Relaxed structures: Fm-3m Ni(100) on P-421c Pd4Se(001)

5 cells of Ni(100) on 1 of Pd4Se(001), with [031] along [100]; the film is strained by −4.2% and −4.2% in the plane and +4.6% along its normal. The learned potential PET-MAD placed the film on the substrate, for up to three pairs of terminations. DFT then relaxed up to 6 Å on each side of the interface, with the rest of the substrate held and the rest of the film rigid, and the same atoms of each slab alone.

The interface (35 Ni, 20 Pd and 5 Se atoms), relaxed in r2SCAN+rVV10:
60
Lattice="5.255 0 0 0 5.255 0 0 0 40.32" pbc="T T F"
Se 2.626 2.629 7.262
Pd 3.776 0.738 8.284
Pd 1.49 4.529 8.285
Pd 1.197 1.897 9.123
Pd 4.065 3.366 9.119
Se 0 0.002 10.119
Pd 3.296 1.252 11.002
Pd 1.959 4.01 11.003
Pd 0.676 1.411 12.047
Pd 4.578 3.844 12.05
Se 2.627 2.627 12.929
Pd 3.845 0.674 13.81
Pd 1.41 4.581 13.81
Pd 1.218 1.953 14.888
Pd 4.037 3.302 14.888
Se 0.021 5.252 15.734
Pd 3.297 1.175 16.598
Pd 1.964 4.024 16.633
Pd 4.656 3.863 17.689
Pd 0.609 1.262 17.796
Se 2.697 2.59 18.438
Pd 1.381 4.094 19.819
Pd 4.503 2.455 20.131
Pd 4.044 5.126 20.094
Pd 1.733 1.366 20.297
Ni 0.09 0.731 22.138
Ni 2.222 4.928 22.149
Ni 3.259 1.787 22.242
Ni 1.127 2.872 22.176
Ni 4.296 3.88 22.23
Ni 3.782 0.209 23.99
Ni 1.666 1.262 23.964
Ni 4.83 2.318 23.99
Ni 2.72 3.369 23.994
Ni 0.637 4.423 23.974
Ni 0.101 0.741 25.798
Ni 3.256 1.79 25.794
Ni 1.155 2.839 25.794
Ni 4.308 3.896 25.794
Ni 2.199 4.947 25.795
Ni 3.781 0.215 27.609
Ni 1.679 1.266 27.609
Ni 4.832 2.317 27.609
Ni 2.73 3.368 27.609
Ni 0.628 4.419 27.609
Ni 0.102 0.741 29.423
Ni 3.256 1.792 29.423
Ni 1.153 2.842 29.423
Ni 4.306 3.893 29.423
Ni 2.204 4.945 29.423
Ni 3.781 0.215 31.238
Ni 1.679 1.266 31.238
Ni 4.832 2.317 31.238
Ni 2.73 3.368 31.238
Ni 0.628 4.419 31.238
Ni 0.102 0.741 33.052
Ni 3.256 1.792 33.052
Ni 1.153 2.842 33.052
Ni 4.306 3.893 33.052
Ni 2.204 4.945 33.052

The slab of P-421c Pd4Se(001) alone (20 Pd and 5 Se atoms), relaxed in r2SCAN+rVV10:
25
Lattice="5.255 0 0 0 5.255 0 0 0 26.88" pbc="T T F"
Se 2.626 2.629 6.904
Pd 3.776 0.738 7.926
Pd 1.49 4.529 7.927
Pd 1.197 1.897 8.765
Pd 4.065 3.366 8.761
Se 0 0.002 9.761
Pd 3.296 1.252 10.644
Pd 1.959 4.01 10.645
Pd 0.676 1.411 11.689
Pd 4.578 3.844 11.692
Se 2.627 2.627 12.571
Pd 3.845 0.674 13.451
Pd 1.41 4.581 13.451
Pd 1.218 1.953 14.53
Pd 4.037 3.302 14.53
Se 0 0 15.394
Pd 3.296 1.245 16.285
Pd 1.958 4.009 16.285
Pd 0.665 1.388 17.328
Pd 4.588 3.866 17.327
Se 2.629 2.625 18.334
Pd 3.9 0.705 19.122
Pd 1.358 4.545 19.119
Pd 1.105 1.826 20.002
Pd 4.156 3.422 20.001

The strained slab of Fm-3m Ni(100) alone (35 Ni atoms), relaxed in r2SCAN+rVV10:
35
Lattice="5.255 0 0 0 5.255 0 0 0 24" pbc="T T F"
Ni 0.106 0.741 6.598
Ni 3.259 1.792 6.598
Ni 1.157 2.843 6.598
Ni 4.31 3.894 6.598
Ni 2.208 4.945 6.598
Ni 3.784 0.215 8.364
Ni 1.682 1.266 8.364
Ni 4.835 2.317 8.364
Ni 2.733 3.368 8.364
Ni 0.631 4.419 8.364
Ni 0.106 0.741 10.186
Ni 3.259 1.792 10.186
Ni 1.157 2.843 10.186
Ni 4.31 3.894 10.186
Ni 2.208 4.945 10.186
Ni 3.784 0.215 12
Ni 1.682 1.266 12
Ni 4.835 2.317 12
Ni 2.733 3.368 12
Ni 0.631 4.419 12
Ni 0.106 0.741 13.815
Ni 3.259 1.792 13.815
Ni 1.157 2.843 13.815
Ni 4.31 3.894 13.815
Ni 2.208 4.945 13.815
Ni 3.784 0.215 15.629
Ni 1.682 1.266 15.629
Ni 4.835 2.317 15.629
Ni 2.733 3.368 15.629
Ni 0.631 4.419 15.629
Ni 0.106 0.741 17.443
Ni 3.259 1.792 17.443
Ni 1.157 2.843 17.443
Ni 4.31 3.894 17.443
Ni 2.208 4.945 17.443

The interface (35 Ni, 20 Pd and 5 Se atoms), relaxed in r2SCAN+rVV10:
60
Lattice="5.255 0 0 0 5.255 0 0 0 38.4" pbc="T T F"
Pd 1.288 2.043 6.527
Pd 3.991 3.22 6.54
Se 0.007 0.009 6.853
Pd 3.426 1.086 8.04
Pd 1.832 4.169 8.043
Pd 0.707 1.38 9.111
Pd 4.55 3.876 9.122
Se 2.628 2.626 9.912
Pd 3.842 0.697 10.872
Pd 1.421 4.564 10.873
Pd 1.218 1.953 11.911
Pd 4.037 3.302 11.911
Se 0 0 12.792
Pd 3.302 1.218 13.672
Pd 1.953 4.037 13.672
Pd 0.68 1.409 14.72
Pd 4.568 3.834 14.719
Se 2.62 2.624 15.69
Pd 3.834 0.694 16.462
Pd 1.39 4.54 16.472
Pd 1.028 1.774 17.52
Pd 4.184 3.465 17.529
Se 5.239 5.246 18.874
Pd 3.168 1.366 19.064
Pd 2.037 3.846 19.071
Ni 4.742 1.039 21.015
Ni 1.548 2.087 20.969
Ni 3.656 3.123 20.969
Ni 0.46 4.171 21.016
Ni 2.602 5.233 21.079
Ni 1.018 0.521 22.806
Ni 3.131 1.555 22.798
Ni 5.229 2.605 22.797
Ni 2.073 3.655 22.798
Ni 4.185 4.688 22.807
Ni 4.7 1.028 24.613
Ni 1.551 2.077 24.614
Ni 3.652 3.132 24.614
Ni 0.503 4.18 24.613
Ni 2.602 5.232 24.61
Ni 1.025 0.502 26.425
Ni 3.127 1.553 26.425
Ni 5.229 2.604 26.425
Ni 2.076 3.655 26.425
Ni 4.178 4.706 26.425
Ni 4.704 1.028 28.24
Ni 1.55 2.079 28.24
Ni 3.652 3.13 28.24
Ni 0.499 4.181 28.24
Ni 2.602 5.232 28.24
Ni 1.025 0.502 30.054
Ni 3.127 1.553 30.054
Ni 5.229 2.604 30.054
Ni 2.076 3.655 30.054
Ni 4.178 4.706 30.054
Ni 4.704 1.028 31.869
Ni 1.55 2.079 31.869
Ni 3.652 3.13 31.869
Ni 0.499 4.181 31.869
Ni 2.602 5.232 31.869

The slab of P-421c Pd4Se(001) alone (20 Pd and 5 Se atoms), relaxed in r2SCAN+rVV10:
25
Lattice="5.255 0 0 0 5.255 0 0 0 25.6" pbc="T T F"
Pd 1.288 2.043 6.517
Pd 3.991 3.22 6.53
Se 0.007 0.009 6.843
Pd 3.426 1.086 8.03
Pd 1.832 4.169 8.034
Pd 0.707 1.38 9.101
Pd 4.55 3.876 9.112
Se 2.628 2.626 9.902
Pd 3.842 0.697 10.862
Pd 1.421 4.564 10.863
Pd 1.218 1.953 11.902
Pd 4.037 3.302 11.902
Se 0 0 12.782
Pd 3.302 1.218 13.662
Pd 1.953 4.037 13.662
Pd 0.692 1.414 14.709
Pd 4.566 3.827 14.711
Se 2.613 2.633 15.661
Pd 3.874 0.685 16.448
Pd 1.355 4.577 16.489
Pd 1.077 1.885 17.549
Pd 4.111 3.387 17.545
Se 5.253 5.248 18.688
Pd 3.188 1.225 19.032
Pd 2.013 3.967 19.094

The interface (35 Ni, 20 Pd and 5 Se atoms), relaxed in r2SCAN+rVV10:
60
Lattice="5.255 0 0 0 5.255 0 0 0 38.4" pbc="T T F"
Pd 3.71 0.812 6.606
Pd 1.543 4.438 6.603
Pd 1.262 1.92 7.437
Pd 3.99 3.332 7.436
Se 5.255 5.252 8.262
Pd 3.305 1.255 9.261
Pd 1.95 4.004 9.261
Pd 0.676 1.39 10.29
Pd 4.578 3.865 10.293
Se 2.627 2.626 11.189
Pd 3.845 0.674 12.046
Pd 1.41 4.581 12.046
Pd 1.218 1.953 13.125
Pd 4.037 3.302 13.125
Se 0 0 14.005
Pd 1.952 4.02 14.765
Pd 3.252 1.216 14.88
Pd 0.528 1.775 15.89
Pd 4.606 4.283 16.223
Se 2.746 2.703 16.725
Pd 1.87 5.106 17.256
Pd 4.103 1.241 18.198
Pd 1.351 2.481 18.755
Pd 3.756 3.827 18.92
Se 0.594 5.061 19.272
Ni 4.178 0.209 20.928
Ni 3.151 2.252 20.896
Ni 5.25 3.294 20.947
Ni 2.124 4.346 20.905
Ni 1.077 1.237 20.988
Ni 2.641 0.7 22.739
Ni 4.722 1.747 22.734
Ni 1.58 2.8 22.735
Ni 3.68 3.85 22.715
Ni 0.539 4.899 22.736
Ni 4.209 0.166 24.539
Ni 1.053 1.224 24.541
Ni 3.16 2.276 24.539
Ni 0.007 3.325 24.537
Ni 2.108 4.377 24.542
Ni 2.634 0.697 26.353
Ni 4.736 1.748 26.353
Ni 1.583 2.799 26.353
Ni 3.685 3.85 26.353
Ni 0.532 4.901 26.353
Ni 4.21 0.172 28.168
Ni 1.057 1.223 28.168
Ni 3.159 2.274 28.168
Ni 0.006 3.325 28.168
Ni 2.108 4.376 28.168
Ni 2.634 0.697 29.982
Ni 4.736 1.748 29.982
Ni 1.583 2.799 29.982
Ni 3.685 3.85 29.982
Ni 0.532 4.901 29.982
Ni 4.21 0.172 31.797
Ni 1.057 1.223 31.797
Ni 3.159 2.274 31.797
Ni 0.006 3.325 31.797
Ni 2.108 4.376 31.797

The slab of P-421c Pd4Se(001) alone (20 Pd and 5 Se atoms), relaxed in r2SCAN+rVV10:
25
Lattice="5.255 0 0 0 5.255 0 0 0 26.88" pbc="T T F"
Pd 3.71 0.812 6.913
Pd 1.543 4.438 6.909
Pd 1.262 1.92 7.744
Pd 3.99 3.332 7.743
Se 5.255 5.252 8.569
Pd 3.305 1.255 9.568
Pd 1.95 4.004 9.568
Pd 0.676 1.39 10.597
Pd 4.578 3.865 10.6
Se 2.627 2.626 11.495
Pd 3.845 0.674 12.353
Pd 1.41 4.581 12.353
Pd 1.218 1.953 13.431
Pd 4.037 3.302 13.431
Se 0 0 14.311
Pd 3.292 1.22 15.195
Pd 1.962 4.035 15.197
Pd 0.665 1.396 16.241
Pd 4.591 3.861 16.242
Se 2.63 2.626 17.141
Pd 3.85 0.696 18.083
Pd 1.411 4.563 18.078
Pd 1.176 1.911 18.967
Pd 4.082 3.348 18.969
Se 0.007 5.254 19.952
